Relaxed structures: Cu2SnSiF12

In Cu2SnSiF12, every F atom was replaced by H, Cl or Br. Each began in the structure of Cu2SnSiF12, and the atoms and the lattice relaxed within its symmetry.

Cu2SnSiF12 (P-1), spin-polarized, relaxed in r2SCAN (VASP):
{"group": "P-1", "cell": {"a": 4.879, "b": 5.319, "c": 7.369, "alpha": 83.57, "beta": 89.0, "gamma": 87.97}, "sites": [["Cu", "1a", 0, 0, 0], ["Cu", "1h", 0.5, 0.5, 0.5], ["F", "2i", 0.1327, 0.0198, 0.2868], ["F", "2i", 0.1678, 0.3259, 0.9349], ["F", "2i", 0.1957, 0.7197, 0.5608], ["F", "2i", 0.2557, 0.1711, 0.5654], ["F", "2i", 0.327, 0.8371, 0.9237], ["F", "2i", 0.3575, 0.5194, 0.2486], ["Si", "1b", 0, 0, 0.5], ["Sn", "1e", 0.5, 0.5, 0]]}

Cu2SnSiF12 (P-1), spin-polarized, relaxed in PBEsol (VASP):
{"group": "P-1", "cell": {"a": 4.944, "b": 5.292, "c": 7.462, "alpha": 84.61, "beta": 89.49, "gamma": 89.2}, "sites": [["Cu", "1a", 0, 0, 0], ["Cu", "1h", 0.5, 0.5, 0.5], ["F", "2i", 0.1238, 0.0168, 0.2883], ["F", "2i", 0.1647, 0.323, 0.9365], ["F", "2i", 0.1987, 0.7301, 0.5597], ["F", "2i", 0.2558, 0.1875, 0.5617], ["F", "2i", 0.3259, 0.835, 0.9283], ["F", "2i", 0.3676, 0.5184, 0.2483], ["Si", "1b", 0, 0, 0.5], ["Sn", "1e", 0.5, 0.5, 0]]}

Cu2SnSiH12 (P-1), relaxed in PBEsol (VASP):
{"group": "P-1", "cell": {"a": 4.699, "b": 4.713, "c": 6.814, "alpha": 89.3, "beta": 89.73, "gamma": 89.98}, "sites": [["Cu", "1a", 0, 0, 0], ["Cu", "1h", 0.5, 0.5, 0.5], ["H", "2i", 0.0165, 0.0021, 0.2618], ["H", "2i", 0.1527, 0.3019, 0.9819], ["H", "2i", 0.2465, 0.2486, 0.5077], ["H", "2i", 0.2488, 0.7534, 0.5088], ["H", "2i", 0.3024, 0.8475, 0.9799], ["H", "2i", 0.4593, 0.5093, 0.2681], ["Si", "1b", 0, 0, 0.5], ["Sn", "1e", 0.5, 0.5, 0]]}

Cu2SnSiCl12 (P-1), spin-polarized, relaxed in PBEsol (VASP):
{"group": "P-1", "cell": {"a": 7.075, "b": 7.41, "c": 8.746, "alpha": 98.23, "beta": 90.01, "gamma": 114.21}, "sites": [["Cl", "2i", 0.0065, 0.8951, 0.734], ["Cl", "2i", 0.0478, 0.7456, 0.4052], ["Cl", "2i", 0.1077, 0.3198, 0.9801], ["Cl", "2i", 0.3537, 0.1724, 0.5308], ["Cl", "2i", 0.4593, 0.7909, 0.1042], ["Cl", "2i", 0.4692, 0.6149, 0.747], ["Cu", "1a", 0, 0, 0], ["Cu", "1h", 0.5, 0.5, 0.5], ["Si", "1b", 0, 0, 0.5], ["Sn", "1e", 0.5, 0.5, 0]]}

Cu2SnSiBr12 (P-1), relaxed in PBEsol (VASP):
{"group": "P-1", "cell": {"a": 7.316, "b": 7.69, "c": 9.344, "alpha": 80.23, "beta": 88.49, "gamma": 67.7}, "sites": [["Br", "2i", 0.0086, 0.1108, 0.7305], ["Br", "2i", 0.0568, 0.2673, 0.3958], ["Br", "2i", 0.1007, 0.6769, 0.9846], ["Br", "2i", 0.3659, 0.8283, 0.5298], ["Br", "2i", 0.4509, 0.1964, 0.1079], ["Br", "2i", 0.4712, 0.3783, 0.7508], ["Cu", "1a", 0, 0, 0], ["Cu", "1h", 0.5, 0.5, 0.5], ["Si", "1b", 0, 0, 0.5], ["Sn", "1e", 0.5, 0.5, 0]]}
